Relaxed structures: Fm-3m HfN(100) on Fm-3m MgO(100)

8 cells of HfN(100) on 9 of MgO(100), with [010] along [011]; the film is strained by −1.7% and −1.7% in the plane and +0.7% along its normal. The learned potential PET-MAD placed the film on the substrate, for up to three pairs of terminations. DFT then relaxed up to 6 Å on each side of the interface, with the rest of the substrate held and the rest of the film rigid, and the same atoms of each slab alone.

The interface (48 Hf, 81 Mg, 48 N and 81 O atoms), relaxed in r2SCAN+rVV10:
258
Lattice="8.8772 0 0 0 8.8772 0 0 0 44.8" pbc="T T F"
Mg 2.956 0 6.788
Mg 5.915 0 6.788
Mg 8.875 0 6.788
O 1.477 1.479 6.772
O 4.436 1.479 6.772
O 7.396 1.479 6.772
Mg 2.956 2.959 6.788
Mg 5.915 2.959 6.788
Mg 8.875 2.959 6.788
O 1.477 4.438 6.772
O 4.436 4.438 6.772
O 7.396 4.438 6.772
Mg 2.956 5.918 6.788
Mg 5.915 5.918 6.788
Mg 8.875 5.918 6.788
O 1.477 7.397 6.772
O 4.436 7.397 6.772
O 7.396 7.397 6.772
O 2.956 -0.001 8.895
O 5.915 -0.001 8.895
O 8.874 -0.001 8.895
Mg 1.477 1.479 8.876
Mg 4.436 1.479 8.876
Mg 7.395 1.479 8.876
O 2.956 2.958 8.895
O 5.915 2.958 8.895
O 8.874 2.958 8.895
Mg 1.477 4.439 8.876
Mg 4.436 4.439 8.876
Mg 7.395 4.439 8.876
O 2.956 5.918 8.895
O 5.915 5.918 8.895
O 8.874 5.918 8.895
Mg 1.477 7.397 8.876
Mg 4.436 7.397 8.876
Mg 7.395 7.397 8.876
Mg 2.957 0 10.97
Mg 5.916 0 10.97
Mg 8.875 0 10.97
O 1.478 1.479 10.988
O 4.437 1.479 10.988
O 7.396 1.479 10.988
Mg 2.957 2.959 10.97
Mg 5.916 2.959 10.97
Mg 8.875 2.959 10.97
O 1.478 4.438 10.988
O 4.437 4.438 10.988
O 7.396 4.438 10.988
Mg 2.957 5.918 10.97
Mg 5.916 5.918 10.97
Mg 8.875 5.918 10.97
O 1.478 7.397 10.988
O 4.437 7.397 10.988
O 7.396 7.397 10.988
O 0 0 13.071
O 2.959 0 13.071
O 5.918 0 13.071
Mg 1.48 1.48 13.071
Mg 4.439 1.48 13.071
Mg 7.398 1.48 13.071
O 0 2.959 13.071
O 2.959 2.959 13.071
O 5.918 2.959 13.071
Mg 1.48 4.439 13.071
Mg 4.439 4.439 13.071
Mg 7.398 4.439 13.071
O 0 5.918 13.071
O 2.959 5.918 13.071
O 5.918 5.918 13.071
Mg 1.48 7.398 13.071
Mg 4.439 7.398 13.071
Mg 7.398 7.398 13.071
Mg 0 0 15.163
Mg 2.959 0 15.163
Mg 5.918 0 15.163
O 1.48 1.48 15.163
O 4.439 1.48 15.163
O 7.398 1.48 15.163
Mg 0 2.959 15.163
Mg 2.959 2.959 15.163
Mg 5.918 2.959 15.163
O 1.48 4.439 15.163
O 4.439 4.439 15.163
O 7.398 4.439 15.163
Mg 0 5.918 15.163
Mg 2.959 5.918 15.163
Mg 5.918 5.918 15.163
O 1.48 7.398 15.163
O 4.439 7.398 15.163
O 7.398 7.398 15.163
O 0 0 17.255
O 2.959 0 17.255
O 5.918 0 17.255
Mg 1.48 1.48 17.255
Mg 4.439 1.48 17.255
Mg 7.398 1.48 17.255
O 0 2.959 17.255
O 2.959 2.959 17.255
O 5.918 2.959 17.255
Mg 1.48 4.439 17.255
Mg 4.439 4.439 17.255
Mg 7.398 4.439 17.255
O 0 5.918 17.255
O 2.959 5.918 17.255
O 5.918 5.918 17.255
Mg 1.48 7.398 17.255
Mg 4.439 7.398 17.255
Mg 7.398 7.398 17.255
O 1.48 1.478 19.34
Mg 5.919 -0.001 19.361
O 4.435 1.478 19.364
O 7.402 1.478 19.364
Mg 2.964 2.962 19.351
Mg 5.919 2.958 19.361
Mg 8.873 2.962 19.351
O 1.48 4.433 19.364
O 4.436 4.435 19.362
O 7.401 4.435 19.362
Mg 0.001 5.916 19.361
Mg 2.959 5.916 19.361
Mg 5.918 5.917 19.361
O 1.48 7.4 19.364
O 4.436 7.399 19.362
O 7.401 7.399 19.362
Mg 2.964 8.871 19.351
Mg 8.873 8.871 19.351
Mg 1.481 1.474 21.365
O 0.024 0.023 21.48
O 2.936 0.022 21.48
Mg 4.456 1.48 21.479
Mg 7.382 1.48 21.48
O 0.028 2.93 21.483
O 2.932 2.931 21.482
O 5.919 2.967 21.452
Mg 4.436 4.428 21.468
Mg 7.402 4.429 21.469
Mg 1.48 4.452 21.48
O 2.972 5.914 21.455
O 5.918 5.92 21.46
O 8.866 5.914 21.454
Mg 1.48 7.378 21.479
Mg 4.431 7.4 21.465
Mg 7.407 7.399 21.466
O 5.919 8.862 21.456
O 4.45 1.476 23.544
O 7.389 1.476 23.548
Mg 5.919 5.917 23.503
O 1.48 7.382 23.537
Mg 2.967 2.962 23.565
Mg 5.92 2.978 23.626
Mg 8.871 2.962 23.564
O 1.48 4.443 23.556
O 4.433 4.427 23.574
O 7.405 4.428 23.571
Mg 2.981 5.911 23.602
Mg 8.856 5.911 23.61
O 4.428 7.404 23.592
O 7.41 7.403 23.588
Mg 2.969 8.865 23.565
Mg 5.92 8.854 23.59
Mg 8.87 8.865 23.566
O 1.484 1.457 24.024
Hf 1.499 1.384 26.354
N 5.94 3.563 26.389
N 3.695 5.813 26.417
N 8.187 5.813 26.408
N 5.94 8.055 26.432
N 3.707 1.368 26.522
N 8.174 1.368 26.522
N 1.503 3.579 26.524
N 1.503 8.046 26.524
Hf 5.943 1.379 26.633
Hf 3.764 3.631 26.644
Hf 8.118 3.631 26.649
Hf 1.5 5.801 26.631
Hf 3.761 7.99 26.621
Hf 8.12 7.989 26.626
Hf 5.943 5.8 26.719
N 1.502 1.372 28.624
N 5.941 1.368 28.724
N 3.723 3.589 28.737
N 8.159 3.589 28.741
N 1.503 5.808 28.721
N 3.726 8.022 28.719
N 8.157 8.023 28.723
Hf 3.667 1.362 28.838
Hf 8.214 1.362 28.839
Hf 1.504 3.536 28.841
N 5.941 5.808 28.805
Hf 1.504 8.081 28.835
Hf 5.939 3.558 28.858
Hf 3.69 5.812 28.86
Hf 8.192 5.812 28.86
Hf 5.94 8.057 28.86
Hf 1.502 1.366 31.018
Hf 5.942 1.363 31.001
Hf 3.73 3.594 30.994
Hf 8.152 3.593 30.994
Hf 1.503 5.801 31.001
Hf 5.941 5.803 30.987
Hf 3.733 8.014 30.996
Hf 8.15 8.014 30.996
N 3.723 1.366 31.137
N 8.161 1.366 31.137
N 1.503 3.584 31.137
N 5.942 3.588 31.133
N 3.728 5.803 31.135
N 8.156 5.803 31.134
N 1.503 8.022 31.137
N 5.942 8.017 31.136
N 1.502 1.365 33.325
Hf 3.722 1.365 33.325
N 5.941 1.365 33.325
Hf 8.16 1.365 33.325
Hf 1.502 3.584 33.325
N 3.722 3.584 33.325
Hf 5.941 3.584 33.325
N 8.16 3.584 33.325
N 1.502 5.803 33.325
Hf 3.722 5.803 33.325
N 5.941 5.803 33.325
Hf 8.16 5.803 33.325
Hf 1.502 8.023 33.325
N 3.722 8.023 33.325
Hf 5.941 8.023 33.325
N 8.16 8.023 33.325
Hf 1.503 1.364 35.589
N 3.723 1.364 35.602
Hf 5.941 1.364 35.589
N 8.162 1.364 35.602
N 1.504 3.583 35.602
Hf 3.722 3.583 35.589
N 5.942 3.583 35.602
Hf 8.161 3.583 35.589
Hf 1.503 5.802 35.589
N 3.723 5.802 35.602
Hf 5.941 5.802 35.589
N 8.162 5.802 35.602
N 1.504 8.022 35.602
Hf 3.722 8.022 35.589
N 5.942 8.022 35.602
Hf 8.161 8.022 35.589
Hf 3.725 1.365 37.758
Hf 8.163 1.365 37.758
Hf 1.505 3.584 37.758
Hf 5.944 3.584 37.758
Hf 3.725 5.803 37.758
Hf 8.163 5.803 37.758
Hf 1.505 8.023 37.758
Hf 5.944 8.023 37.758
N 1.505 1.365 37.979
N 5.944 1.365 37.979
N 3.724 3.584 37.979
N 8.163 3.584 37.979
N 1.505 5.803 37.979
N 5.944 5.803 37.979
N 3.724 8.023 37.979
N 8.163 8.023 37.979

The strained slab of Fm-3m HfN(100) alone (48 Hf and 48 N atoms), relaxed in r2SCAN+rVV10:
96
Lattice="8.8772 0 0 0 8.8772 0 0 0 25.6" pbc="T T F"
N 3.723 1.374 7.078
N 8.161 1.374 7.078
N 1.503 3.594 7.078
N 5.942 3.594 7.078
N 3.723 5.813 7.078
N 8.161 5.813 7.078
N 1.503 8.032 7.078
N 5.942 8.032 7.078
Hf 1.503 1.374 7.186
Hf 5.942 1.374 7.185
Hf 3.722 3.594 7.185
Hf 8.161 3.594 7.186
Hf 1.503 5.813 7.185
Hf 5.942 5.813 7.185
Hf 3.722 8.033 7.185
Hf 8.161 8.033 7.185
N 1.504 1.374 9.262
N 5.944 1.374 9.262
N 3.724 3.593 9.261
N 8.163 3.593 9.262
N 1.504 5.813 9.262
N 5.944 5.813 9.261
N 3.724 8.032 9.261
N 8.163 8.032 9.262
Hf 3.724 1.374 9.475
Hf 8.162 1.374 9.475
Hf 1.505 3.594 9.475
Hf 5.943 3.594 9.475
Hf 3.724 5.813 9.475
Hf 8.162 5.813 9.475
Hf 1.505 8.031 9.475
Hf 5.943 8.031 9.475
Hf 1.508 1.373 11.598
Hf 5.947 1.373 11.598
Hf 3.727 3.591 11.598
Hf 8.166 3.591 11.598
Hf 1.508 5.811 11.598
Hf 5.947 5.811 11.598
Hf 3.727 8.031 11.598
Hf 8.166 8.031 11.598
N 3.728 1.373 11.76
N 8.166 1.373 11.76
N 1.508 3.592 11.76
N 5.947 3.592 11.76
N 3.728 5.811 11.76
N 8.166 5.811 11.76
N 1.508 8.03 11.76
N 5.947 8.03 11.76
N 1.511 1.371 13.93
Hf 3.73 1.371 13.93
N 5.949 1.371 13.93
Hf 8.169 1.371 13.93
Hf 1.511 3.59 13.93
N 3.73 3.59 13.93
Hf 5.949 3.59 13.93
N 8.169 3.59 13.93
N 1.511 5.81 13.93
Hf 3.73 5.81 13.93
N 5.949 5.81 13.93
Hf 8.169 5.81 13.93
Hf 1.511 8.029 13.93
N 3.73 8.029 13.93
Hf 5.949 8.029 13.93
N 8.169 8.029 13.93
Hf 1.511 1.37 16.194
N 3.731 1.37 16.207
Hf 5.949 1.37 16.194
N 8.17 1.37 16.207
N 1.512 3.589 16.207
Hf 3.73 3.589 16.194
N 5.95 3.589 16.207
Hf 8.169 3.589 16.194
Hf 1.511 5.809 16.194
N 3.731 5.809 16.207
Hf 5.949 5.809 16.194
N 8.17 5.809 16.207
N 1.512 8.028 16.207
Hf 3.73 8.028 16.194
N 5.95 8.028 16.207
Hf 8.169 8.028 16.194
Hf 3.733 1.371 18.363
Hf 8.171 1.371 18.363
Hf 1.514 3.591 18.363
Hf 5.952 3.591 18.363
Hf 3.733 5.81 18.363
Hf 8.171 5.81 18.363
Hf 1.514 8.029 18.363
Hf 5.952 8.029 18.363
N 1.513 1.371 18.584
N 5.952 1.371 18.584
N 3.732 3.59 18.584
N 8.171 3.59 18.584
N 1.513 5.81 18.584
N 5.952 5.81 18.584
N 3.732 8.029 18.584
N 8.171 8.029 18.584
